SnTaNbS5O (Cm)

This crystal was modelled from SnTaNbO6 (Cm; itself a constructed crystal) by replacing 83.3% of the O by S in an ordered pattern.

Method
Our DFT code relaxed the cell in r2SCAN, with our DFT code's soft PAW datasets, plane waves to 500 eV, Gaussian smearing of 0.1 eV. That geometry also served for the hybrid HSE06 (our DFT code). A copy was also relaxed with PBEsol (our DFT code) and the machine-learned potential SevenNet-0.

Computing times, on virtual CPUs of a shared AMD EPYC server
Method | k-points | One run
r2SCAN (our DFT code) | 10×10×5 | 3.6 min on 2 CPUs
r2SCAN (VASP) | 10×10×5 | not given
PBEsol (our DFT code) | 10×10×5 | 2.8 min on 1 CPU
revTPSS (VASP) | 10×10×5 | not given
mTASK (VASP) | 10×10×5 | not given
HSE06 (our DFT code) | 6×6×3 | 2.2 min on 2 CPUs
SevenNet-0 | n/a | under 1 s on 1 CPU
One run is the wall time to compute the 9-atom cell from scratch, at fixed geometry with those k-points, plus any analysis of its bands, orbitals and charges, which differs between methods.

The cell's proportions changed by 34% as it relaxed. The formation energy's elemental references include the S8 molecule.

Structure
The crystal is monoclinic, Cm (No. 8), with a = 13.419 Å, b = 3.838 Å, c = 9.255 Å, β = 121.8°. Its sites are S 2a (0.0211, 0, 0.720), 2a (0.2791, 0, 0.461), 2a (0.3526, 0, 0.906), 2a (0.7138, 0, 0.105), 2a (0.0011, 0, 0.341); O 2a (0.6760, 0, 0.635); Nb 2a (0.8420, 0, 0.380); Sn 2a (0.0077, 0, 0.018); Ta 2a (0.1552, 0, 0.643). Ta has 2 O at 1.95 and 3 S at 2.26 to 2.48 Å; Nb has 5 S at 2.20 to 2.78 Å; Sn has 6 S at 2.61 to 3.11 Å.

Stability
At 0 K, SevenNet-0 finds it unstable, with imaginary vibration at the zone centre (down to 91i cm⁻¹).

Properties
Band gap (eV): r2SCAN gives 0.29, HSE06 gives 0.66, PBEsol gives 0.00
Formation energy (eV/atom): r2SCAN gives −1.118, PBEsol gives −0.989, SevenNet-0 gives −1.001
Volume per atom (Å³): r2SCAN gives 22.52, PBEsol gives 21.17, SevenNet-0 gives 23.09